Relaxed structures: Pnma TiSi(001) on P63/mmc Ru(10-11)

4 cells of TiSi(001) on 7 of Ru(10-11), with [100] along [1-10-1]; the film is strained by +1.2% and −3.6% in the plane and +0.5% along its normal. The learned potential PET-MAD placed the film on the substrate, for up to three pairs of terminations. DFT then relaxed up to 6 Å on each side of the interface, with the rest of the substrate held and the rest of the film rigid, and the same atoms of each slab alone.

The interface (84 Ru, 40 Si and 40 Ti atoms), relaxed in r2SCAN+rVV10:
164
Lattice="-4.0487 -4.8653 0 10.7966 -9.7305 0 0 0 38.4" pbc="T T F"
Ru 4.048 -9.904 7.584
Ru 6.747 -9.904 7.584
Ru 9.446 -9.904 7.584
Ru -2.7 -5.038 7.584
Ru -0.001 -5.038 7.584
Ru 2.698 -5.038 7.584
Ru 5.397 -5.038 7.584
Ru 5.398 -12.124 7.868
Ru 8.097 -12.124 7.868
Ru -1.35 -7.259 7.868
Ru 1.35 -7.259 7.868
Ru 4.049 -7.259 7.868
Ru 6.748 -7.259 7.868
Ru 0 -2.393 7.868
Ru 6.746 -13.678 9.54
Ru 2.697 -8.813 9.54
Ru 5.396 -8.813 9.54
Ru 8.095 -8.813 9.54
Ru -1.352 -3.947 9.54
Ru 1.348 -3.947 9.54
Ru 4.047 -3.947 9.54
Ru 4.048 -11.052 9.844
Ru 6.747 -11.052 9.844
Ru 9.447 -11.052 9.844
Ru 0 -6.187 9.844
Ru 2.699 -6.187 9.844
Ru 5.398 -6.187 9.844
Ru 1.349 -1.321 9.844
Ru 5.398 -12.539 11.593
Ru 8.097 -12.539 11.593
Ru 1.349 -7.674 11.593
Ru 4.048 -7.674 11.593
Ru 6.747 -7.674 11.593
Ru -0.001 -2.808 11.593
Ru 2.699 -2.808 11.593
Ru 2.699 -9.919 11.93
Ru 5.398 -9.919 11.93
Ru 8.097 -9.919 11.93
Ru -1.35 -5.054 11.93
Ru 1.349 -5.054 11.93
Ru 4.048 -5.054 11.93
Ru 0 -0.189 11.93
Ru 4.052 -11.408 13.607
Ru 6.744 -11.417 13.618
Ru 0.001 -6.53 13.645
Ru 2.701 -6.53 13.629
Ru 5.397 -6.526 13.638
Ru -1.341 -1.689 13.628
Ru 1.352 -1.692 13.629
Ru 6.749 -8.785 13.949
Ru 9.437 -8.802 13.942
Ru 1.344 -8.778 13.997
Ru 4.056 -8.789 13.961
Ru -2.69 -3.95 13.966
Ru 0.002 -3.916 13.993
Ru 2.707 -3.914 13.964
Ru 8.075 -10.283 15.617
Ru 2.734 -10.277 15.672
Ru 5.405 -10.267 15.667
Ru 1.367 -5.381 15.655
Ru 4.05 -5.373 15.694
Ru -0.015 -0.549 15.659
Ru -1.347 -5.427 15.751
Ru 6.712 -12.522 15.983
Ru 2.757 -7.662 15.997
Ru 5.419 -7.654 16.034
Ru 8.078 -7.662 15.964
Ru 0.019 -7.637 16.045
Ru -1.372 -2.809 16.021
Ru 1.343 -2.774 16.067
Ru 9.375 -9.165 17.636
Ru 1.465 -9.202 17.679
Ru 4.075 -9.166 17.742
Ru 6.763 -9.177 17.698
Ru -2.731 -4.325 17.712
Ru -0.029 -4.294 17.716
Ru 8.014 -11.46 17.942
Ru 1.441 -6.544 17.931
Ru 2.694 -4.227 17.894
Ru 4.147 -6.536 18.04
Ru 5.35 -11.447 18.056
Ru 6.812 -6.56 18.105
Ru -0.106 -1.658 18.065
Ru -1.393 -6.397 18.658
Si 0.357 -8.077 19.33
Si 6.602 -13.13 19.47
Si 5.591 -8.094 19.545
Si 0.987 -3.053 19.577
Si 9.044 -10.327 19.75
Ti -1.588 -3.304 19.779
Ti 2.902 -7.944 19.852
Si 3.305 -5.425 19.921
Ti 6.581 -10.528 19.98
Si 4.027 -10.271 20.05
Ti 0.866 -5.515 20.01
Ti 8.184 -7.991 20.544
Ti 5.639 -5.728 20.704
Ti 0.356 -0.85 20.9
Si -1.317 -5.542 21.006
Ti 2.895 -3.232 21.156
Ti 5.507 -8.623 22.112
Si 5.719 -11.251 22.203
Ti 8.29 -10.98 22.197
Si 2.999 -8.83 22.207
Si -2.401 -3.834 22.238
Ti 0.18 -3.713 22.217
Ti 2.847 -6.145 22.278
Si 0.396 -6.364 22.385
Si 7.786 -8.718 23.25
Si 5.111 -6.328 23.291
Ti 3.549 -11.016 23.447
Si -0.297 -1.431 23.351
Ti 6.237 -13.44 23.459
Ti 0.85 -8.606 23.472
Ti -1.859 -6.141 23.494
Si 2.392 -3.89 23.456
Ti 6.272 -10.55 24.681
Ti 3.582 -8.132 24.689
Ti -1.817 -3.251 24.717
Si 8.776 -10.393 24.802
Si 6.077 -7.96 24.802
Ti 0.89 -5.676 24.765
Si 3.378 -5.527 24.802
Si 0.678 -3.095 24.802
Si 6.751 -12.825 25.876
Si 4.052 -10.393 25.876
Ti 8.31 -8.104 25.948
Si 1.353 -7.96 25.876
Ti 5.611 -5.671 25.948
Si -1.346 -5.528 25.876
Ti 2.912 -3.238 25.948
Ti 0.213 -0.806 25.948
Ti 8.258 -11.028 27.237
Ti 5.558 -8.596 27.237
Ti 2.859 -6.163 27.237
Ti 0.16 -3.73 27.237
Si 5.772 -11.174 27.282
Si 3.073 -8.742 27.282
Si 0.374 -6.309 27.282
Si -2.326 -3.877 27.282
Ti 6.23 -13.465 28.418
Ti 3.531 -11.033 28.418
Si 7.785 -8.754 28.381
Ti 0.832 -8.6 28.418
Si 5.086 -6.321 28.381
Ti -1.867 -6.167 28.418
Si 2.387 -3.889 28.381
Si -0.312 -1.456 28.381
Ti 6.28 -10.571 29.695
Ti 3.581 -8.139 29.695
Ti 0.882 -5.706 29.695
Ti -1.818 -3.273 29.695
Si 8.764 -10.407 29.929
Si 6.065 -7.974 29.929
Si 3.366 -5.542 29.929
Si 0.667 -3.109 29.929
Ti 8.432 -7.966 30.785
Ti 5.733 -5.533 30.785
Ti 3.034 -3.101 30.785
Ti 0.335 -0.668 30.785
Si 6.817 -12.773 30.889
Si 4.118 -10.34 30.889
Si 1.419 -7.908 30.889
Si -1.28 -5.475 30.889

The strained slab of Pnma TiSi(001) alone (40 Si and 40 Ti atoms), relaxed in r2SCAN+rVV10:
80
Lattice="-4.0487 -4.8653 0 10.7966 -9.7305 0 0 0 25.6" pbc="T T F"
Si 8.843 -10.315 7.197
Si 6.144 -7.883 7.197
Si 3.445 -5.45 7.197
Si 0.746 -3.017 7.197
Ti 6.408 -10.368 7.3
Ti 3.709 -7.935 7.3
Ti 1.01 -5.503 7.3
Ti -1.689 -3.07 7.3
Si 6.755 -12.79 8.168
Si 4.056 -10.357 8.168
Si 1.357 -7.925 8.168
Si -1.343 -5.492 8.168
Ti 8.29 -8.127 8.435
Ti 5.591 -5.694 8.435
Ti 2.892 -3.261 8.435
Ti 0.193 -0.829 8.435
Si 5.761 -11.16 9.717
Ti 8.261 -11.002 9.697
Si 3.061 -8.728 9.717
Ti 5.561 -8.569 9.697
Si 0.362 -6.295 9.717
Ti 2.862 -6.137 9.697
Si -2.337 -3.862 9.717
Ti 0.163 -3.704 9.697
Si 7.794 -8.721 10.845
Si 5.095 -6.288 10.845
Si 2.396 -3.856 10.845
Si -0.303 -1.423 10.845
Ti 6.239 -13.429 10.867
Ti 3.54 -10.996 10.867
Ti 0.841 -8.564 10.867
Ti -1.858 -6.131 10.867
Ti 6.279 -10.53 12.173
Ti 3.58 -8.098 12.173
Ti 0.881 -5.665 12.173
Ti -1.818 -3.233 12.173
Si 8.774 -10.371 12.263
Si 6.074 -7.939 12.263
Si 3.375 -5.506 12.263
Si 0.676 -3.074 12.263
Si 6.749 -12.804 13.336
Si 4.05 -10.371 13.336
Si 1.35 -7.939 13.336
Si -1.349 -5.506 13.336
Ti 8.308 -8.082 13.409
Ti 5.609 -5.65 13.409
Ti 2.91 -3.217 13.409
Ti 0.211 -0.784 13.409
Si 5.77 -11.153 14.743
Ti 8.255 -11.007 14.697
Si 3.071 -8.72 14.743
Ti 5.556 -8.574 14.697
Si 0.371 -6.288 14.743
Ti 2.857 -6.142 14.697
Si -2.328 -3.855 14.743
Ti 0.158 -3.709 14.697
Si 7.783 -8.732 15.842
Si 5.083 -6.3 15.842
Si 2.384 -3.867 15.842
Si -0.315 -1.435 15.842
Ti 6.228 -13.444 15.879
Ti 3.529 -11.011 15.879
Ti 0.829 -8.579 15.879
Ti -1.87 -6.146 15.879
Ti 6.278 -10.55 17.155
Ti 3.578 -8.117 17.155
Ti 0.879 -5.685 17.155
Ti -1.82 -3.252 17.155
Si 8.762 -10.386 17.39
Si 6.063 -7.953 17.39
Si 3.364 -5.52 17.39
Si 0.665 -3.088 17.39
Ti 8.43 -7.944 18.246
Ti 5.731 -5.512 18.246
Ti 3.032 -3.079 18.246
Ti 0.333 -0.647 18.246
Si 6.815 -12.752 18.35
Si 4.116 -10.319 18.35
Si 1.417 -7.886 18.35
Si -1.282 -5.454 18.35
